Relaxed point defects in Bi2Se2S (Pnma)

Each is one defect in a periodic cell, named by the atoms that it adds and removes. Nearby atoms may have rearranged, and its site needn't be the most stable one. Unless it was free, the lattice is the bulk crystal's, which may come from another functional.

Rh in place of one Bi atom (Bi23RhS12Se24), relaxed in r2SCAN+rVV10:
60
Lattice="0 0 11.3778 11.6411 0 0 0 12.2486 0" pbc="T T T"
Bi 7.762 3.04 0.3
Bi 7.765 11.246 0.306
Bi 7.639 7.143 0.424
S 1.383 3.076 0.64
S 1.342 7.115 0.612
S 1.373 11.15 0.647
Se 5.139 2.811 1.204
Se 5.15 11.499 1.21
Se 5.16 7.135 1.542
Bi 0.175 1.006 1.908
Bi 0.104 5.081 1.859
Bi 0.086 9.166 1.861
Se 8.419 1.021 2.211
Se 8.308 5.041 2.251
Se 8.297 9.229 2.258
Se 2.593 1.014 3.405
Se 2.537 5.102 3.401
Se 2.528 9.174 3.397
Bi 6.005 1.036 3.786
Bi 5.924 5.108 3.828
Bi 5.901 9.2 3.841
Se 11.015 3.047 4.171
Se 10.982 7.138 4.209
Se 11.013 11.23 4.169
S 7.205 3.087 5.036
S 7.09 7.168 5.036
S 7.201 11.246 5.02
Bi 1.878 3.049 5.254
Bi 1.856 7.137 5.266
Bi 1.88 11.218 5.256
Bi 9.789 1.023 6.116
Bi 9.77 5.102 6.128
Bi 9.773 9.194 6.13
S 4.456 0.995 6.287
S 4.378 5.026 6.359
S 4.376 9.244 6.356
Se 0.645 1.021 7.213
Se 0.625 5.105 7.221
Se 0.631 9.187 7.215
Bi 5.659 3.019 7.606
Bi 5.678 11.24 7.597
Bi 5.523 7.129 7.654
Se 9.102 3.045 7.99
Se 9.035 7.145 7.957
Se 9.107 11.245 7.99
Se 3.162 7.16 9.131
Se 3.434 2.726 9.375
Se 3.442 11.557 9.384
Bi 11.54 3.069 9.495
Bi 11.47 7.156 9.49
Bi 11.549 11.25 9.509
Se 6.45 1.01 9.845
Se 6.412 5.127 9.829
Se 6.417 9.152 9.84
S 10.237 5.107 10.743
S 10.234 9.236 10.741
S 10.309 1.045 10.755
Rh 4.351 1.019 10.966
Bi 3.934 5.009 11
Bi 3.94 9.278 11.008

Rh in place of one Bi atom (Bi23RhS12Se24, charge +2), loosely relaxed in r2SCAN+rVV10:
60
Lattice="0 0 11.3778 11.6411 0 0 0 12.2486 0" pbc="T T T"
Bi 7.792 3.029 0.368
Bi 7.779 7.115 0.356
Bi 7.726 11.149 0.37
S 0.314 2.273 0.748
S 1.378 7.198 0.65
S 0.817 11.506 0.94
Se 5.285 7.127 1.533
Se 5.339 2.979 1.594
Se 5.281 11.24 1.582
Bi 11.498 5.122 1.905
Bi 11.615 9.212 1.861
Se 8.751 0.935 2.174
Se 8.457 5.072 2.241
Se 8.438 9.166 2.255
Rh 11.551 0.875 2.502
Se 2.246 1.006 3.194
Se 2.537 5.029 3.21
Se 2.545 9.249 3.293
Bi 6.313 1.008 3.802
Bi 6.019 9.185 3.838
Bi 5.935 5.065 3.855
Se 11.038 2.839 4.02
Se 10.981 7.132 4.095
Se 11.082 11.341 4.213
Bi 1.918 7.157 5.05
Bi 1.912 3.047 5.112
S 7.277 3.129 5.145
S 7.215 7.113 5.05
Bi 1.968 11.21 5.222
S 7.303 11.159 5.189
Bi 9.664 5.246 6.044
S 4.435 0.971 6.131
Bi 9.809 1.039 6.155
S 4.405 5.068 6.285
S 4.435 9.111 6.311
Bi 9.776 9.271 6.299
Se 0.619 5.169 6.927
Se 0.714 9.258 7.145
Se 0.673 1.089 7.244
Bi 5.712 7.105 7.545
Bi 5.544 2.994 7.558
Bi 5.591 11.208 7.562
Se 9.129 3.159 7.951
Se 9.117 7.16 7.981
Se 9.133 11.332 8.133
Bi 0.011 3.348 9.008
Se 3.296 7.089 9.149
Se 3.188 3.04 9.214
Se 3.158 11.211 9.224
Bi 0.055 7.229 9.62
Bi 11.628 11.352 9.611
Se 6.433 9.169 9.838
Se 6.37 0.987 9.861
Se 6.485 5.044 9.855
S 10.345 5.256 10.703
S 10.297 9.187 10.693
S 10.574 1.55 10.751
Bi 4.037 5.11 11.042
Bi 3.967 9.096 11.031
Bi 3.919 0.969 11.086

Rh in place of one Bi atom (Bi23RhS12Se24, charge +4), loosely relaxed in r2SCAN+rVV10:
60
Lattice="0 0 11.3778 11.6411 0 0 0 12.2486 0" pbc="T T T"
Bi 7.753 7.146 0.332
Bi 7.791 3.118 0.352
Bi 7.844 11.202 0.39
S 0.353 0.57 0.488
S 0.983 2.487 0.808
S 1.276 6.992 0.791
Se 5.29 7.159 1.519
Se 5.339 3.033 1.569
Se 5.385 11.315 1.616
Bi 11.459 5.069 2.035
Bi 11.558 8.988 2.062
Se 8.779 1.114 2.19
Se 8.439 5.12 2.249
Se 8.488 9.147 2.245
Rh 11.438 1.187 2.6
Se 2.17 0.999 3.287
Se 2.526 4.939 3.27
Se 2.561 9.232 3.252
Bi 6.296 1.051 3.802
Bi 6.018 9.215 3.841
Bi 5.984 5.106 3.871
Se 10.997 11.415 3.986
Se 11.032 7.041 4.11
Se 11.047 2.959 4.305
Bi 2.032 7.095 5.016
S 7.229 7.165 5.094
S 7.279 3.192 5.198
Bi 1.854 11.21 5.17
S 7.294 11.19 5.15
Bi 1.977 3.036 5.282
S 4.42 0.996 6.089
Bi 9.731 0.973 6.124
Bi 9.592 9.082 6.219
S 4.39 5.131 6.291
Bi 9.643 5.069 6.31
S 4.391 9.131 6.25
Se 0.582 9.087 7.016
Se 0.628 0.984 7.179
Se 0.616 5.056 7.197
Bi 5.676 7.148 7.539
Bi 5.524 11.232 7.522
Bi 5.535 3.033 7.563
Se 9.118 11.147 8.017
Se 9.079 2.978 8.07
Se 9.067 7.14 8.101
Bi 0.062 11.047 9.038
Se 3.166 3.056 9.217
Se 3.249 7.185 9.201
Se 3.192 11.247 9.201
Bi 11.599 3.156 9.26
Bi 0.055 7.141 9.705
Se 6.478 1.009 9.793
Se 6.444 5.083 9.815
Se 6.487 9.238 9.852
S 10.377 0.779 10.564
S 10.336 5.083 10.727
S 10.544 9.281 10.806
Bi 4.074 1.036 11.048
Bi 4.01 5.144 11.032
Bi 4.042 9.175 11.029

Rh in place of one Bi atom (Bi23RhS12Se24, charge -2), loosely relaxed in r2SCAN+rVV10:
60
Lattice="0 0 11.3778 11.6411 0 0 0 12.2486 0" pbc="T T T"
Bi 7.639 3.047 0.389
Bi 7.654 7.154 0.423
Bi 7.633 11.263 0.374
S 1.453 3.307 0.636
S 1.314 7.124 0.654
S 1.414 10.967 0.654
Rh 1.276 1.015 1.056
Se 5.163 3.087 1.541
Se 5.166 11.231 1.536
Se 5.17 7.152 1.575
Bi 0.036 5.097 1.917
Bi 0.005 9.152 1.904
Se 8.387 1.024 2.24
Se 8.356 5.099 2.3
Se 8.349 9.197 2.289
Se 2.606 1.022 3.182
Se 2.519 5.143 3.435
Se 2.502 9.129 3.398
Bi 5.946 1.049 3.752
Bi 5.953 5.134 3.856
Bi 5.945 9.208 3.857
Se 10.96 3.015 4.146
Se 10.948 11.263 4.144
Se 10.986 7.14 4.284
Bi 1.824 3.012 5.137
S 7.182 3.08 5.102
S 7.172 7.189 5.109
Bi 1.821 11.256 5.098
S 7.182 11.271 5.104
Bi 1.871 7.136 5.338
Bi 9.823 5.029 6.078
Bi 9.806 9.26 6.093
Bi 9.785 1.017 6.2
S 4.393 0.991 6.321
S 4.428 5.072 6.361
S 4.415 9.182 6.357
Se 0.652 1.019 7.229
Se 0.674 5.073 7.179
Se 0.652 9.205 7.186
Bi 5.653 3.005 7.603
Bi 5.626 7.129 7.638
Bi 5.665 11.244 7.587
Se 9.068 7.137 7.946
Se 9.131 3.031 8.064
Se 9.137 11.261 8.08
Se 3.208 3.065 9.136
Se 3.17 7.156 9.126
Se 3.209 11.232 9.15
Bi 11.632 3.131 9.529
Bi 11.408 7.148 9.496
Bi 0.035 11.167 9.515
Se 6.492 1.022 9.838
Se 6.382 5.11 9.872
Se 6.377 9.175 9.887
S 10.21 5.122 10.797
S 10.222 9.181 10.776
Bi 3.849 5.095 11.013
Bi 3.842 9.193 11.029
Bi 3.72 1.019 11.084
S 11.028 1.009 11.061

Rh in place of one Bi atom (Bi23RhS12Se24, charge -1, atomic moments summing to 0.8 μB), loosely relaxed in r2SCAN+rVV10:
60
Lattice="0 0 11.3778 11.6411 0 0 0 12.2486 0" pbc="T T T"
Bi 7.65 3.06 0.416
Bi 7.649 7.154 0.417
Bi 7.653 11.241 0.403
S 1.476 3.313 0.635
S 1.439 11 0.642
S 1.302 7.126 0.665
Rh 1.268 1.071 1.036
Se 5.168 3.085 1.544
Se 5.174 11.231 1.539
Se 5.168 7.153 1.569
Bi 0.003 5.112 1.909
Bi 0.022 9.179 1.904
Se 8.411 1.02 2.252
Se 8.361 5.104 2.303
Se 8.357 9.188 2.294
Se 2.496 0.986 3.178
Se 2.505 5.122 3.417
Se 2.503 9.121 3.41
Bi 5.989 1.049 3.753
Bi 5.953 5.135 3.866
Bi 5.95 9.2 3.857
Se 10.941 3.029 4.16
Se 10.943 11.254 4.163
Se 10.972 7.134 4.283
Bi 1.803 3.011 5.141
S 7.2 3.085 5.102
S 7.177 7.183 5.111
S 7.197 11.268 5.099
Bi 1.797 11.204 5.158
Bi 1.863 7.122 5.311
Bi 9.813 5.034 6.093
Bi 9.788 9.262 6.113
Bi 9.781 1.009 6.179
S 4.387 0.991 6.292
S 4.418 5.069 6.349
S 4.416 9.181 6.35
Se 0.643 1.023 7.234
Se 0.666 5.057 7.216
Se 0.659 9.203 7.192
Bi 5.635 3.011 7.577
Bi 5.626 7.129 7.639
Bi 5.662 11.242 7.562
Se 9.072 7.148 7.958
Se 9.113 3.018 8.069
Se 9.133 11.271 8.089
Se 3.218 3.06 9.126
Se 3.172 7.157 9.125
Se 3.218 11.239 9.137
Bi 11.575 3.123 9.489
Bi 11.415 7.148 9.511
Bi 0.025 11.164 9.523
Se 6.481 1.02 9.845
Se 6.4 5.106 9.863
Se 6.389 9.179 9.875
S 10.212 5.121 10.789
S 10.234 9.197 10.782
Bi 3.842 1.022 11.021
Bi 3.878 5.105 10.994
Bi 3.867 9.195 11.017
S 10.997 1.018 11.114

Rh in place of one Bi atom (Bi23RhS12Se24, charge +1, atomic moments summing to 0.8 μB), relaxed in r2SCAN+rVV10:
60
Lattice="0 0 11.3778 11.6411 0 0 0 12.2486 0" pbc="T T T"
Bi 7.763 3.042 0.342
Bi 7.771 11.241 0.314
Bi 7.641 7.134 0.421
S 1.394 3.071 0.623
S 1.349 7.109 0.606
S 1.383 11.149 0.633
Se 5.108 2.808 1.179
Se 5.132 11.524 1.182
Se 5.136 7.13 1.517
Bi 0.196 1.007 1.907
Bi 0.116 5.075 1.852
Bi 0.097 9.167 1.854
Se 8.394 1.015 2.237
Se 8.286 5.044 2.269
Se 8.267 9.219 2.261
Se 2.595 1.009 3.42
Se 2.546 5.093 3.404
Se 2.538 9.176 3.402
Bi 5.977 1.035 3.797
Bi 5.892 5.117 3.861
Bi 5.873 9.2 3.865
Se 11.016 3.041 4.165
Se 10.982 7.133 4.197
Se 11.011 11.228 4.165
S 7.192 3.082 5.021
S 7.094 7.173 5.03
S 7.192 11.25 5.01
Bi 1.87 3.052 5.259
Bi 1.85 7.131 5.256
Bi 1.868 11.211 5.262
Bi 9.8 1.019 6.12
Bi 9.784 5.098 6.127
Bi 9.786 9.181 6.127
S 4.45 1.004 6.322
S 4.389 5.043 6.38
S 4.385 9.245 6.372
Se 0.648 1.017 7.232
Se 0.629 5.103 7.236
Se 0.636 9.177 7.231
Bi 5.709 3.034 7.588
Bi 5.703 11.24 7.582
Bi 5.57 7.136 7.652
Se 9.089 3.044 7.982
Se 9.032 7.139 7.955
Se 9.091 11.236 7.979
Se 3.183 7.175 9.129
Se 3.452 2.734 9.344
Se 3.444 11.559 9.375
Bi 11.515 3.063 9.505
Bi 11.453 7.147 9.496
Bi 11.527 11.245 9.518
Se 6.474 1.02 9.825
Se 6.427 5.117 9.823
Se 6.438 9.161 9.836
S 10.282 1.04 10.769
S 10.221 5.101 10.76
S 10.222 9.229 10.758
Rh 4.357 1.04 10.918
Bi 3.949 5.05 10.987
Bi 3.966 9.272 11

Rh in place of one Bi atom (Bi23RhS12Se24, charge +3, atomic moments summing to 0.7 μB), loosely relaxed in r2SCAN+rVV10:
60
Lattice="0 0 11.3778 11.6411 0 0 0 12.2486 0" pbc="T T T"
Bi 7.786 3.065 0.348
Bi 7.782 7.126 0.324
Bi 7.84 11.194 0.376
S 1.415 7.016 0.651
S 0.24 2.244 0.778
S 0.241 11.508 0.979
Se 5.317 7.153 1.545
Se 5.337 3.026 1.602
Se 5.372 11.267 1.557
Bi 11.488 5.111 1.845
Bi 11.534 9.092 1.911
Se 8.713 0.995 2.212
Se 8.468 5.099 2.227
Se 8.477 9.182 2.231
Rh 11.394 0.883 2.559
Se 2.178 0.974 3.157
Se 2.571 4.996 3.219
Se 2.536 9.272 3.223
Bi 6.258 1.033 3.817
Bi 5.982 5.097 3.864
Bi 6.039 9.218 3.851
Se 11.029 2.881 4.142
Se 11.015 7.1 4.156
Se 11.031 11.312 4.259
Bi 1.99 7.095 4.98
Bi 1.944 3.033 5.122
S 7.251 7.163 5.062
S 7.275 3.131 5.161
Bi 1.963 11.2 5.17
S 7.301 11.198 5.196
S 4.411 0.997 6.136
Bi 9.703 5.181 6.064
Bi 9.777 1.046 6.173
S 4.438 5.117 6.282
S 4.439 9.128 6.272
Bi 9.724 9.203 6.306
Se 0.669 5.167 6.924
Se 0.669 1.069 7.237
Se 0.677 9.271 7.209
Bi 5.555 11.224 7.548
Bi 5.552 3.03 7.57
Bi 5.738 7.138 7.552
Se 9.131 3.143 7.994
Se 9.143 7.111 8.006
Se 9.111 11.291 8.139
Bi 0.035 3.318 9.019
Se 3.322 7.152 9.149
Se 3.201 3.076 9.232
Se 3.183 11.233 9.246
Bi 0.024 11.201 9.289
Bi 0.114 7.139 9.619
Se 6.432 1.021 9.83
Se 6.492 5.068 9.85
Se 6.491 9.221 9.834
S 10.322 5.213 10.715
S 10.438 9.132 10.68
S 10.534 1.587 10.759
Bi 4.03 5.176 11.044
Bi 4.049 9.142 11.035
Bi 4.015 1.025 11.079

Rh in place of one Bi atom (Bi23RhS12Se24, charge +4), loosely relaxed in HSE06:
60
Lattice="0 0 11.3778 11.6411 0 0 0 12.2486 0" pbc="T T T"
Bi 7.71 7.152 0.331
Bi 7.76 3.112 0.36
Bi 7.801 11.212 0.392
S 0.356 0.565 0.492
S 0.954 2.47 0.822
S 1.235 6.991 0.798
Se 5.293 7.16 1.524
Se 5.346 3.043 1.564
Se 5.385 11.313 1.606
Bi 11.466 5.084 2.052
Bi 11.557 8.958 2.068
Se 8.756 1.111 2.17
Se 8.425 5.129 2.219
Se 8.465 9.15 2.214
Rh 11.432 1.202 2.608
Se 2.142 1.015 3.299
Se 2.491 4.949 3.28
Se 2.523 9.217 3.265
Bi 6.342 1.051 3.798
Bi 6.078 9.222 3.845
Bi 6.055 5.11 3.881
Se 11.001 11.43 3.985
Se 11.03 7.035 4.106
Se 11.042 2.955 4.313
Bi 2.011 7.093 4.999
S 7.225 7.172 5.111
S 7.275 3.181 5.199
Bi 1.828 11.219 5.151
S 7.282 11.205 5.154
Bi 1.95 3.035 5.267
S 4.442 0.998 6.111
Bi 9.763 0.974 6.119
S 4.404 9.134 6.246
Bi 9.619 9.084 6.234
S 4.404 5.126 6.283
Bi 9.67 5.064 6.336
Se 0.583 9.081 7.001
Se 0.625 0.982 7.164
Se 0.616 5.046 7.194
Bi 5.619 7.147 7.542
Bi 5.482 11.232 7.535
Bi 5.496 3.034 7.57
Se 9.127 11.146 7.995
Se 9.094 2.979 8.057
Se 9.095 7.137 8.092
Bi 0.038 11.035 9.016
Se 3.19 3.067 9.232
Bi 11.584 3.166 9.247
Se 3.265 7.18 9.228
Se 3.212 11.239 9.226
Bi 0.024 7.137 9.703
Se 6.487 1.015 9.792
Se 6.452 5.084 9.82
Se 6.49 9.24 9.857
S 10.406 0.756 10.582
S 10.359 5.076 10.722
S 10.566 9.273 10.79
Bi 4.116 1.046 11.031
Bi 4.055 5.148 11.028
Bi 4.08 9.169 11.023

Rh in place of one Bi atom (Bi23RhS12Se24, charge +3, atomic moments summing to 0.7 μB), loosely relaxed in HSE06:
60
Lattice="0 0 11.3778 11.6411 0 0 0 12.2486 0" pbc="T T T"
Bi 7.75 7.123 0.328
Bi 7.784 3.061 0.354
Bi 7.771 11.183 0.37
S 1.353 7.049 0.699
S 0.25 2.269 0.798
S 0.387 11.565 1.04
Se 5.317 7.153 1.532
Se 5.362 3.016 1.59
Se 5.351 11.269 1.556
Bi 11.471 5.098 1.833
Bi 11.552 9.117 1.957
Se 8.721 0.986 2.182
Se 8.448 5.108 2.211
Se 8.453 9.181 2.211
Rh 11.388 0.88 2.565
Se 2.131 0.956 3.174
Se 2.525 4.98 3.203
Se 2.502 9.253 3.241
Bi 6.332 1.035 3.826
Bi 6.045 5.094 3.867
Bi 6.093 9.218 3.855
Se 11.015 2.846 4.12
Se 10.999 7.098 4.148
Se 11.012 11.307 4.254
Bi 1.947 7.055 4.943
Bi 1.896 3.036 5.106
S 7.246 7.165 5.071
S 7.29 3.131 5.157
Bi 1.919 11.187 5.151
S 7.304 11.192 5.192
S 4.443 0.995 6.133
Bi 9.73 5.21 6.11
Bi 9.796 1.054 6.151
S 4.446 5.108 6.269
S 4.445 9.132 6.274
Bi 9.731 9.193 6.306
Se 0.668 5.15 6.934
Se 0.655 1.08 7.219
Se 0.661 9.272 7.197
Bi 5.666 7.132 7.546
Bi 5.515 11.221 7.545
Bi 5.505 3.022 7.57
Se 9.148 3.143 7.971
Se 9.155 7.123 8.014
Se 9.14 11.282 8.102
Bi 11.628 3.287 9.036
Se 3.225 3.079 9.235
Se 3.326 7.141 9.188
Bi 0.022 11.195 9.196
Se 3.211 11.235 9.249
Bi 0.076 7.173 9.679
Se 6.449 1.024 9.827
Se 6.492 9.209 9.834
Se 6.494 5.07 9.861
S 10.328 5.222 10.705
S 10.473 9.212 10.712
S 10.571 1.564 10.798
Bi 4.074 5.164 11.047
Bi 4.084 9.145 11.028
Bi 4.057 1.037 11.051

Rh in place of one Bi atom (Bi23RhS12Se24, charge +2), relaxed in HSE06:
60
Lattice="0 0 11.3778 11.6411 0 0 0 12.2486 0" pbc="T T T"
Bi 7.754 3.025 0.375
Bi 7.736 7.113 0.359
Bi 7.687 11.15 0.379
S 0.331 2.269 0.743
S 1.348 7.195 0.665
S 0.8 11.499 0.941
Se 5.288 7.124 1.531
Se 5.339 2.99 1.581
Se 5.277 11.231 1.571
Bi 11.51 5.136 1.911
Bi 11.631 9.221 1.863
Se 8.7 0.938 2.159
Se 8.438 5.08 2.215
Se 8.415 9.161 2.229
Rh 11.55 0.868 2.497
Se 2.222 0.99 3.207
Se 2.503 5.043 3.223
Se 2.511 9.249 3.302
Bi 6.334 1.009 3.795
Bi 6.073 9.189 3.837
Bi 6.001 5.067 3.862
Se 11.038 2.826 4.012
Se 10.979 7.116 4.092
Se 11.081 11.355 4.215
Bi 1.887 7.158 5.037
Bi 1.885 3.041 5.085
S 7.267 3.114 5.139
S 7.209 7.121 5.062
Bi 1.941 11.203 5.213
S 7.284 11.172 5.183
Bi 9.7 5.252 6.063
S 4.451 0.969 6.158
Bi 9.837 1.038 6.167
S 4.426 5.062 6.276
S 4.445 9.109 6.308
Bi 9.809 9.277 6.313
Se 0.62 5.168 6.926
Se 0.719 9.262 7.143
Se 0.675 1.094 7.234
Bi 5.662 7.102 7.548
Bi 5.509 2.991 7.567
Bi 5.546 11.201 7.564
Se 9.143 3.164 7.934
Se 9.147 7.169 7.97
Se 9.163 11.326 8.121
Bi 11.629 3.341 9.005
Se 3.214 3.045 9.227
Se 3.308 7.09 9.177
Se 3.186 11.202 9.237
Bi 0.026 7.237 9.638
Bi 11.622 11.352 9.609
Se 6.433 9.166 9.841
Se 6.38 0.984 9.861
Se 6.484 5.044 9.863
S 10.367 5.251 10.7
S 10.313 9.21 10.693
S 10.597 1.548 10.768
Bi 4.069 5.113 11.035
Bi 4.007 9.094 11.025
Bi 3.969 0.968 11.066

Rh in place of one Bi atom (Bi23RhS12Se24, charge +1, atomic moments summing to 0.8 μB), loosely relaxed in HSE06:
60
Lattice="0 0 11.3778 11.6411 0 0 0 12.2486 0" pbc="T T T"
Bi 7.628 3.073 0.421
Bi 7.662 7.165 0.42
Bi 7.639 11.263 0.419
S 1.435 7.071 0.596
S 1.384 2.87 0.717
S 1.334 11.387 0.731
Se 5.175 3.107 1.524
Se 5.217 7.16 1.529
Se 5.186 11.224 1.526
Rh 0.496 1.03 1.845
Bi 0.215 5.047 1.948
Bi 0.16 9.211 1.977
Se 8.402 5.107 2.243
Se 8.41 9.203 2.236
Se 8.296 1.039 2.27
Se 2.525 1.023 3.254
Se 2.562 5.124 3.422
Se 2.548 9.128 3.396
Se 11.189 2.657 3.615
Se 11.173 11.572 3.583
Bi 5.98 1.055 3.768
Bi 6.044 5.122 3.804
Bi 6.042 9.227 3.815
Se 10.988 7.136 4.168
Bi 1.82 2.982 5.142
S 7.159 3.069 5.099
S 7.2 7.187 5.073
Bi 1.809 11.279 5.099
S 7.159 11.304 5.093
Bi 1.811 7.132 5.293
Bi 9.703 1.011 6.222
S 4.309 1 6.313
S 4.415 5.092 6.291
Bi 9.74 5.115 6.26
Bi 9.742 9.142 6.268
S 4.417 9.169 6.274
Se 0.595 0.998 7.095
Se 0.619 5.009 7.122
Se 0.614 9.261 7.145
Bi 5.61 7.136 7.529
Bi 5.532 11.234 7.545
Bi 5.532 3.043 7.555
Se 9.078 2.995 8.044
Se 9.109 7.126 8.012
Se 9.076 11.282 8.056
Se 3.241 7.17 9.1
Se 3.171 3.081 9.171
Se 3.176 11.231 9.177
Bi 0.063 7.132 9.615
Bi 11.547 2.997 9.706
Bi 11.554 11.289 9.679
Se 6.396 1.022 9.847
Se 6.429 5.107 9.817
Se 6.421 9.198 9.835
S 10.353 5.106 10.74
S 10.376 9.176 10.706
Bi 3.951 1.03 10.995
Bi 3.982 5.147 10.957
Bi 3.981 9.178 10.977
S 10.5 1.027 11.292

Rh in place of one Bi atom (Bi23RhS12Se24), loosely relaxed in HSE06:
60
Lattice="0 0 11.3778 11.6411 0 0 0 12.2486 0" pbc="T T T"
Bi 7.621 3.055 0.41
Bi 7.66 7.167 0.413
Bi 7.628 11.279 0.408
S 1.442 7.097 0.584
S 1.352 2.81 0.738
S 1.344 11.444 0.727
Se 5.16 3.101 1.507
Se 5.21 7.159 1.512
Se 5.167 11.224 1.505
Bi 0.212 5.003 1.94
Bi 0.216 9.272 1.942
Rh 0.423 1 1.974
Se 8.394 5.102 2.227
Se 8.401 9.208 2.224
Se 8.273 1.038 2.282
Se 2.475 1.011 3.294
Se 2.562 5.115 3.415
Se 2.567 9.146 3.407
Se 11.143 2.737 3.713
Se 11.15 11.527 3.684
Bi 5.94 1.051 3.754
Bi 6.031 5.124 3.792
Bi 6.032 9.23 3.795
Se 10.989 7.14 4.161
S 7.198 7.188 5.048
S 7.133 3.061 5.075
S 7.14 11.309 5.07
Bi 1.805 2.987 5.165
Bi 1.808 11.272 5.155
Bi 1.799 7.127 5.282
Bi 9.714 1.017 6.194
Bi 9.771 5.111 6.217
Bi 9.767 9.148 6.236
S 4.327 0.995 6.315
S 4.433 5.091 6.286
S 4.439 9.167 6.278
Se 0.597 1.002 7.103
Se 0.631 5.027 7.132
Se 0.625 9.243 7.151
Bi 5.558 3.036 7.549
Bi 5.632 7.135 7.522
Bi 5.564 11.234 7.547
Se 9.084 3.007 8.01
Se 9.114 7.128 7.975
Se 9.076 11.271 8.02
Se 3.178 3.083 9.141
Se 3.254 7.161 9.08
Se 3.186 11.223 9.14
Bi 0.054 7.137 9.617
Bi 11.548 11.311 9.715
Bi 11.556 2.963 9.754
Se 6.419 5.102 9.821
Se 6.414 9.196 9.835
Se 6.369 1.022 9.852
S 10.35 5.102 10.723
S 10.362 9.187 10.71
Bi 3.964 5.138 10.948
Bi 3.89 1.027 10.981
Bi 3.959 9.177 10.957
S 10.421 1.013 11.277

Rh in place of one Bi atom (Bi23RhS12Se24, charge -1, atomic moments summing to 0.8 μB), loosely relaxed in HSE06:
60
Lattice="0 0 11.3778 11.6411 0 0 0 12.2486 0" pbc="T T T"
Bi 7.624 3.07 0.423
Bi 7.625 7.151 0.419
Bi 7.623 11.233 0.412
S 1.479 3.304 0.601
S 1.444 10.984 0.61
S 1.298 7.121 0.674
Rh 1.22 1.052 1.012
Se 5.171 3.084 1.54
Se 5.173 11.229 1.536
Se 5.175 7.154 1.557
Bi 0.068 5.094 1.898
Bi 0.073 9.176 1.894
Se 8.375 1.022 2.237
Se 8.349 5.109 2.276
Se 8.346 9.187 2.268
Se 2.429 0.997 3.164
Se 2.487 5.135 3.441
Se 2.485 9.122 3.434
Bi 6.029 1.051 3.751
Bi 6 9.203 3.849
Bi 6.002 5.138 3.854
Se 10.926 3.055 4.195
Se 10.928 11.224 4.199
Se 10.965 7.135 4.311
Bi 1.778 3.008 5.116
S 7.186 3.089 5.086
S 7.172 7.184 5.104
Bi 1.768 11.214 5.142
S 7.183 11.271 5.09
Bi 1.825 7.121 5.312
Bi 9.84 5.036 6.113
Bi 9.817 9.262 6.142
Bi 9.814 1.008 6.204
S 4.405 0.99 6.302
S 4.438 5.069 6.352
S 4.434 9.174 6.353
Se 0.65 1.028 7.234
Se 0.663 5.055 7.219
Se 0.658 9.22 7.205
Bi 5.6 3.015 7.577
Bi 5.592 7.125 7.645
Bi 5.618 11.234 7.56
Se 9.095 7.149 7.951
Se 9.113 3.015 8.06
Se 9.137 11.275 8.086
Se 3.246 3.06 9.149
Se 3.204 7.151 9.151
Se 3.247 11.238 9.159
Bi 11.553 3.134 9.485
Bi 11.387 7.151 9.506
Bi 11.634 11.162 9.52
Se 6.449 1.021 9.873
Se 6.394 5.106 9.877
Se 6.39 9.18 9.883
S 10.225 5.126 10.781
S 10.245 9.201 10.774
Bi 3.915 1.022 11.007
Bi 3.913 5.098 10.999
Bi 3.913 9.196 11.009
S 10.965 1.021 11.076

Rh in place of one Bi atom (Bi23RhS12Se24, charge -2), relaxed in HSE06:
60
Lattice="0 0 11.3778 11.6411 0 0 0 12.2486 0" pbc="T T T"
Bi 7.595 3.042 0.386
Bi 7.626 7.156 0.436
Bi 7.59 11.269 0.373
S 1.457 3.307 0.612
S 1.416 10.963 0.624
S 1.306 7.119 0.661
Rh 1.258 1.013 1.043
Se 5.156 3.085 1.543
Se 5.158 11.233 1.54
Se 5.172 7.152 1.566
Bi 0.083 5.09 1.904
Bi 0.055 9.156 1.891
Se 8.347 1.025 2.22
Se 8.34 5.098 2.272
Se 8.334 9.201 2.263
Se 2.585 1.019 3.182
Se 2.499 5.143 3.447
Se 2.486 9.129 3.412
Bi 5.985 1.052 3.757
Bi 6.002 5.136 3.849
Bi 5.995 9.21 3.851
Se 10.951 3.034 4.173
Se 10.946 11.243 4.17
Se 10.98 7.14 4.299
Bi 1.802 3.006 5.109
S 7.168 3.083 5.098
S 7.165 7.188 5.104
Bi 1.803 11.262 5.077
S 7.165 11.276 5.101
Bi 1.83 7.136 5.331
Bi 9.855 5.028 6.099
Bi 9.839 9.26 6.113
Bi 9.818 1.015 6.22
S 4.411 0.992 6.333
S 4.443 5.068 6.368
S 4.433 9.177 6.364
Se 0.662 1.02 7.222
Se 0.679 5.073 7.179
Se 0.658 9.205 7.186
Bi 5.613 3.004 7.618
Bi 5.586 7.126 7.643
Bi 5.619 11.243 7.6
Se 9.091 7.141 7.929
Se 9.146 3.026 8.055
Se 9.152 11.262 8.071
Se 3.229 3.06 9.165
Se 3.198 7.153 9.153
Se 3.231 11.236 9.18
Bi 11.615 3.135 9.521
Bi 11.377 7.15 9.49
Bi 0.014 11.165 9.506
Se 6.46 1.023 9.867
Se 6.377 5.112 9.883
Se 6.371 9.174 9.895
S 10.224 5.121 10.783
S 10.236 9.187 10.765
S 11.033 1.012 11.016
Bi 3.887 5.09 11.01
Bi 3.882 9.198 11.025
Bi 3.728 1.02 11.107
